Relaxed structures: Sr3Bi2S4Te2

In Sr3Bi2S4Te2, one Sr atom in 9 (site 2 of 2) was replaced by K, Cs or Ba. All runs used one cell of 33 atoms, in which the atoms and the lattice relaxed.

K substituting for Sr (site 2 of 2) in Sr3Bi2S4Te2 (R-3m), 1 in 9, spin-polarized, relaxed in r2SCAN+D3(BJ):
33
Lattice="0 -7.3551 0.0128 -6.3776 -3.6776 0.0064 0 2.4868 -20.5679" pbc="T T T"
S -6.376 -6.091 -18.771
S -2.127 -6.091 -18.771
S -4.252 -2.413 -18.772
Sr -4.252 -7.308 -17.093
Sr -2.118 -3.639 -17.102
Sr -0.007 0.039 -17.108
S -2.128 -1.185 -15.351
S -6.375 -8.54 -15.338
S -4.252 -4.849 -15.333
Bi -2.124 -6.087 -13.576
Bi -4.252 -2.411 -13.585
Bi -0.002 -2.41 -13.583
Te -4.252 -7.288 -11.794
Te -6.369 -3.634 -11.805
Te -2.135 -3.634 -11.805
Te -4.252 -4.924 -8.801
Te -6.376 -8.594 -8.735
Te -2.128 -1.239 -8.748
Bi -2.101 -6.147 -6.961
Bi -0.025 -2.469 -6.968
Bi -4.252 -2.432 -6.963
S -4.252 -7.529 -5.283
S -1.991 -3.607 -5.291
S -0.135 0.07 -5.297
K -4.252 -4.911 -3.515
Sr -0.001 -4.91 -3.395
Sr -2.125 -1.233 -3.401
S -2.065 -6.168 -1.677
S -0.061 -2.49 -1.683
S -4.252 -2.385 -1.683
Sr -4.252 -7.329 -0.004
Sr -6.355 -3.691 -0.01
Sr -2.149 -3.691 -0.01

K substituting for Sr (site 2 of 2) in Sr3Bi2S4Te2 (R-3m), 1 in 9, spin-polarized, relaxed in rVV10 (doubtful: it relaxed to a cell whose proportions differ from the given one's by over 8%):
33
Lattice="0 -7.4484 0.0032 -6.4538 -3.7242 0.0016 0 2.4915 -20.6167" pbc="T T T"
S -6.453 -6.197 -18.83
S -2.152 -6.197 -18.83
S -4.303 -2.474 -18.827
Sr -4.303 -7.434 -17.153
Sr -2.143 -3.716 -17.155
Sr -0.008 0.008 -17.157
S -6.451 -8.681 -15.401
S -4.303 -4.95 -15.392
S -2.154 -1.232 -15.404
Bi -2.151 -6.198 -13.597
Bi -4.303 -2.474 -13.601
Bi 0 -2.473 -13.599
Te -4.303 -7.422 -11.772
Te -6.443 -3.719 -11.775
Te -2.162 -3.719 -11.775
Te -4.303 -4.971 -8.887
Te -6.453 -8.693 -8.83
Te -2.152 -1.244 -8.833
Bi -2.132 -6.217 -7.002
Bi -4.303 -2.46 -7.002
Bi -0.02 -2.493 -7.004
S -4.303 -7.598 -5.291
S -2.026 -3.654 -5.293
S -0.126 0.07 -5.294
K -4.303 -4.967 -3.519
Sr 0 -4.967 -3.412
Sr -2.151 -1.243 -3.414
S -2.087 -6.245 -1.688
S -0.064 -2.521 -1.689
S -4.303 -2.41 -1.69
Sr -4.303 -7.421 -0.018
Sr -6.429 -3.738 -0.019
Sr -2.176 -3.738 -0.019

Cs substituting for Sr (site 2 of 2) in Sr3Bi2S4Te2 (R-3m), 1 in 9, spin-polarized, relaxed in r2SCAN+D3(BJ):
33
Lattice="0 -7.4144 0.0016 -6.4213 -3.7072 0.0008 0 2.4757 -20.6018" pbc="T T T"
Sr -4.281 -4.903 -20.554
Sr -6.39 -1.25 -20.555
Sr -2.172 -1.25 -20.555
S -6.42 -6.174 -18.768
S -2.142 -6.174 -18.768
S -4.281 -2.468 -18.764
Sr -4.281 -7.402 -17.101
Sr -2.13 -3.706 -17.102
Sr -0.011 0.001 -17.103
S -6.416 -8.648 -15.364
S -4.281 -4.931 -15.351
S -2.145 -1.234 -15.366
Bi -2.14 -6.173 -13.609
Bi -4.281 -2.467 -13.616
Bi -0.001 -2.466 -13.61
Te -4.281 -7.392 -11.847
Te -6.409 -3.709 -11.848
Te -2.152 -3.709 -11.848
Te -4.281 -4.946 -8.96
Te 0 -4.944 -8.787
Te -2.141 -1.236 -8.787
Bi -2.117 -6.192 -7.046
Bi -0.023 -2.485 -7.047
Bi -4.281 -2.446 -7.048
S -4.281 -7.75 -5.367
S -1.852 -3.541 -5.368
S -0.289 0.166 -5.369
Cs -4.281 -4.944 -3.693
Sr 0 -4.944 -3.372
Sr -2.14 -1.237 -3.373
S -2.034 -6.24 -1.615
S -0.106 -2.533 -1.616
S -4.281 -2.349 -1.616

Cs substituting for Sr (site 2 of 2) in Sr3Bi2S4Te2 (R-3m), 1 in 9, spin-polarized, relaxed in rVV10 (doubtful: it relaxed to a cell whose proportions differ from the given one's by over 8%):
33
Lattice="0 -7.5001 0.0029 -6.4971 -3.75 0.0015 0 2.508 -20.6841" pbc="T T T"
Sr -4.331 -4.954 -20.638
Sr -6.464 -1.261 -20.64
Sr -2.199 -1.261 -20.64
S -6.496 -6.241 -18.845
S -2.167 -6.241 -18.845
S -4.331 -2.493 -18.844
Sr -4.331 -7.484 -17.177
Sr -2.154 -3.745 -17.179
Sr -0.012 0.005 -17.18
S -6.493 -8.744 -15.443
S -4.331 -4.983 -15.426
S -2.17 -1.244 -15.445
Bi -4.331 -2.492 -13.654
Bi -2.165 -6.241 -13.649
Bi -0.001 -2.491 -13.65
Te -4.331 -7.469 -11.836
Te -6.482 -3.749 -11.84
Te -2.181 -3.749 -11.84
Te -4.331 -5.004 -9.022
Te -6.496 -8.752 -8.884
Te -2.167 -1.252 -8.887
Bi -2.142 -6.262 -7.087
Bi -4.331 -2.474 -7.087
Bi -0.023 -2.512 -7.089
S -4.331 -7.812 -5.371
S -1.899 -3.597 -5.373
S -0.267 0.153 -5.375
Cs -4.331 -5.002 -3.668
Sr 0 -5.002 -3.387
Sr -2.165 -1.252 -3.389
S -2.052 -6.317 -1.617
S -0.114 -2.567 -1.619
S -4.331 -2.37 -1.619

Ba substituting for Sr (site 2 of 2) in Sr3Bi2S4Te2 (R-3m), 1 in 9, relaxed in r2SCAN+D3(BJ):
33
Lattice="0 -7.4056 0.0001 -6.4135 -3.7028 0.0001 0 2.4689 -20.6605" pbc="T T T"
Sr -4.276 -4.931 -20.618
Sr -6.409 -1.237 -20.618
Sr -2.143 -1.237 -20.618
S -2.138 -6.171 -18.892
S -4.276 -2.468 -18.894
S 0 -2.468 -18.892
Sr -4.276 -7.403 -17.165
Sr -2.136 -3.704 -17.165
Sr -0.002 -0.001 -17.165
S -6.412 -8.64 -15.479
S -4.276 -4.936 -15.479
S -2.139 -1.235 -15.479
Bi -2.137 -6.171 -13.693
Bi -4.276 -2.468 -13.694
Bi -0.001 -2.468 -13.693
Te -4.276 -7.406 -11.938
Te -2.137 -3.702 -11.938
Te -0.001 0.001 -11.938
Te -4.276 -4.937 -8.795
Te 0 -4.937 -8.759
Te -2.138 -1.234 -8.759
Bi -2.136 -6.172 -7.013
Bi -4.276 -2.467 -7.013
Bi -0.002 -2.469 -7.013
S -4.276 -7.519 -5.228
S -2.039 -3.646 -5.228
S -0.099 0.057 -5.228
Ba -4.276 -4.937 -3.536
Sr 0 -4.937 -3.451
Sr -2.138 -1.234 -3.451
S -2.097 -6.195 -1.685
S -0.041 -2.492 -1.685
S -4.276 -2.422 -1.685

Ba substituting for Sr (site 2 of 2) in Sr3Bi2S4Te2 (R-3m), 1 in 9, relaxed in rVV10 (doubtful: it relaxed to a cell whose proportions differ from the given one's by over 8%):
33
Lattice="0 -7.495 0.0003 -6.4908 -3.7475 0.0001 0 2.4991 -20.6652" pbc="T T T"
Sr -4.327 -4.991 -20.623
Sr -6.486 -1.251 -20.623
Sr -2.168 -1.251 -20.623
S -2.164 -6.245 -18.894
S -4.327 -2.498 -18.898
S 0 -2.498 -18.894
Sr -4.327 -7.492 -17.163
Sr -2.162 -3.748 -17.164
Sr -0.001 0 -17.164
S -6.49 -8.744 -15.481
S -4.327 -4.995 -15.481
S -2.165 -1.249 -15.481
Bi -2.163 -6.246 -13.66
Bi -4.327 -2.497 -13.661
Bi -0.001 -2.498 -13.66
Te -4.327 -7.495 -11.859
Te -2.163 -3.746 -11.859
Te -0.001 0.001 -11.859
Te -4.327 -4.997 -8.874
Te 0 -4.997 -8.843
Te -2.164 -1.249 -8.843
Bi -2.163 -6.246 -7.05
Bi -4.327 -2.497 -7.051
Bi -0.001 -2.499 -7.051
S -4.327 -7.604 -5.231
S -2.069 -3.693 -5.231
S -0.095 0.055 -5.231
Ba -4.327 -4.997 -3.536
Sr 0 -4.997 -3.459
Sr -2.164 -1.249 -3.459
S -2.121 -6.27 -1.687
S -0.042 -2.523 -1.687
S -4.327 -2.449 -1.687
